Relaxed structures: F-43m CdTe(100) on P43212 Y2Ge2O7(001)

2 cells of CdTe(100) on 1 of Y2Ge2O7(001), with [001] along [100]; the film is strained by +4.2% and +4.2% in the plane and −6.0% along its normal. The learned potential PET-MAD placed the film on the substrate, for up to three pairs of terminations. DFT then relaxed up to 6 Å on each side of the interface, with the rest of the substrate held and the rest of the film rigid, and the same atoms of each slab alone.

The strained slab of F-43m CdTe(100) alone (14 Cd and 14 Te atoms), relaxed in r2SCAN+rVV10:
28
Lattice="6.7994 0 0 0 6.7994 0 0 0 35.84" pbc="T T F"
Te 1.216 1.972 6.826
Cd 6.774 0.727 8.843
Cd 2.467 3.212 8.841
Te 1.22 5.369 10.247
Te 4.619 1.969 10.251
Cd 2.933 0.252 11.795
Cd 6.303 3.687 11.795
Te 1.217 1.969 13.319
Te 4.617 5.368 13.319
Cd 6.317 0.269 14.853
Cd 2.917 3.668 14.853
Te 4.617 1.969 16.386
Te 1.217 5.368 16.386
Cd 2.917 0.269 17.92
Cd 6.317 3.668 17.92
Te 1.217 1.969 19.453
Te 4.617 5.368 19.453
Cd 6.317 0.269 20.987
Cd 2.917 3.668 20.987
Te 4.617 1.969 22.521
Te 1.217 5.368 22.521
Cd 2.901 0.253 24.044
Cd 6.331 3.688 24.043
Te 1.222 1.978 25.596
Te 4.621 5.374 25.6
Cd 5.866 0.742 26.98
Cd 3.377 3.227 26.99
Te 4.568 1.927 29.016

The interface (14 Cd, 12 Ge, 42 O, 14 Te and 12 Y atoms), relaxed in r2SCAN+rVV10:
94
Lattice="6.7994 0 0 0 6.7994 0 0 0 53.76" pbc="T T F"
O 4.925 4.329 6.843
O 3.517 1.601 7.282
Y 4.157 6.213 7.547
Ge 3.965 3.221 7.815
O 2.838 4.617 8.332
O 4.879 2.674 9.292
O 4.721 6.166 9.624
O 0.413 4.547 10.309
O 0.568 0.327 10.399
Y 2.503 5.666 10.512
Ge 6.141 5.892 10.619
Ge 4.099 2.351 10.843
Y 0.832 2.493 10.887
O 2.88 3.585 10.998
O 2.958 1.055 11.287
O 5.568 2.26 11.773
O 5.393 5.604 12.205
O 2.385 5.554 12.796
O 1.097 2.971 13.122
Y 2.398 0.845 13.66
Ge 2.36 4.078 13.721
O 0.214 0.526 13.805
O 3.614 2.873 13.774
Y 5.798 2.554 13.918
Ge 5.76 6.121 13.858
O 4.497 0.428 14.457
O 5.827 4.652 14.786
O 2.056 4.743 15.337
O 2.148 0.973 15.888
O 6.371 2.303 16.217
Ge 0.678 1.04 16.816
Y 4.245 1.001 16.755
O 3.926 3.186 16.9
O 6.273 6.585 16.869
Ge 2.722 4.439 16.952
Y 5.954 4.401 17.013
O 3.828 5.702 17.551
O 1.252 4.372 17.881
O 1.344 1.344 18.432
O 4.372 1.252 18.983
O 5.702 3.828 19.312
Y 4.401 5.954 19.85
Ge 4.439 2.722 19.911
Ge 1.04 0.678 20.047
O 3.186 3.926 19.963
O 6.585 6.273 19.994
Y 1.001 4.245 20.108
O 2.307 6.402 20.651
O 0.897 2.115 21.004
O 4.816 2.267 21.591
O 4.606 5.913 22.102
O 0.43 4.451 22.264
Ge 6.059 5.578 22.98
Y 2.475 5.932 23.002
Ge 3.905 2.427 23.12
Y 0.54 2.313 23.164
O 2.901 3.823 23.248
O 0.363 0.088 23.266
O 2.592 1.318 23.463
O 5.233 1.88 24.166
O 5.752 4.559 24.399
O 3.415 6.116 25.034
Ge 4.494 4.866 25.658
Y 4.296 1.183 26.042
O 3.821 3.36 26.162
O 5.392 6.018 26.709
Cd 0.282 5.132 27.763
Te 5.979 2.671 28.447
Te 2.531 6.469 28.476
Cd 4.173 4.497 29.789
Cd 0.85 1.198 30.183
Te 5.866 6.199 31.48
Te 2.576 2.929 31.555
Cd 4.223 1.169 33.04
Cd 0.824 4.568 33.04
Te 5.923 2.869 34.574
Te 2.523 6.268 34.574
Cd 0.824 1.169 36.107
Cd 4.223 4.568 36.107
Te 2.523 2.869 37.641
Te 5.923 6.268 37.641
Cd 4.223 1.169 39.174
Cd 0.824 4.568 39.174
Te 5.923 2.869 40.708
Te 2.523 6.268 40.708
Cd 0.824 1.169 42.242
Cd 4.223 4.568 42.242
Te 2.529 2.879 43.776
Te 5.912 6.259 43.774
Cd 4.218 1.166 45.328
Cd 0.817 4.567 45.328
Te 6.09 2.693 46.903
Cd 4.223 4.561 46.886
Te 2.356 6.426 46.905

The strained slab of F-43m CdTe(100) alone (14 Cd and 14 Te atoms), relaxed in r2SCAN+rVV10:
28
Lattice="6.7994 0 0 0 6.7994 0 0 0 32" pbc="T T F"
Te 5.766 2.709 6.731
Te 2.701 6.443 6.735
Cd 0.834 4.576 6.756
Cd 0.83 1.172 8.315
Cd 4.23 4.57 8.316
Te 2.523 2.878 9.872
Te 5.942 6.26 9.872
Cd 4.235 1.169 11.403
Cd 0.836 4.569 11.403
Te 5.935 2.869 12.937
Te 2.535 6.269 12.937
Cd 0.836 1.169 14.471
Cd 4.235 4.569 14.471
Te 2.535 2.869 16.004
Te 5.935 6.269 16.004
Cd 4.235 1.169 17.538
Cd 0.836 4.569 17.538
Te 5.935 2.869 19.071
Te 2.535 6.269 19.071
Cd 0.836 1.169 20.605
Cd 4.235 4.569 20.605
Te 2.541 2.88 22.139
Te 5.924 6.26 22.137
Cd 4.23 1.167 23.692
Cd 0.829 4.568 23.692
Cd 4.235 4.561 25.249
Te 6.102 2.694 25.266
Te 2.368 6.427 25.268
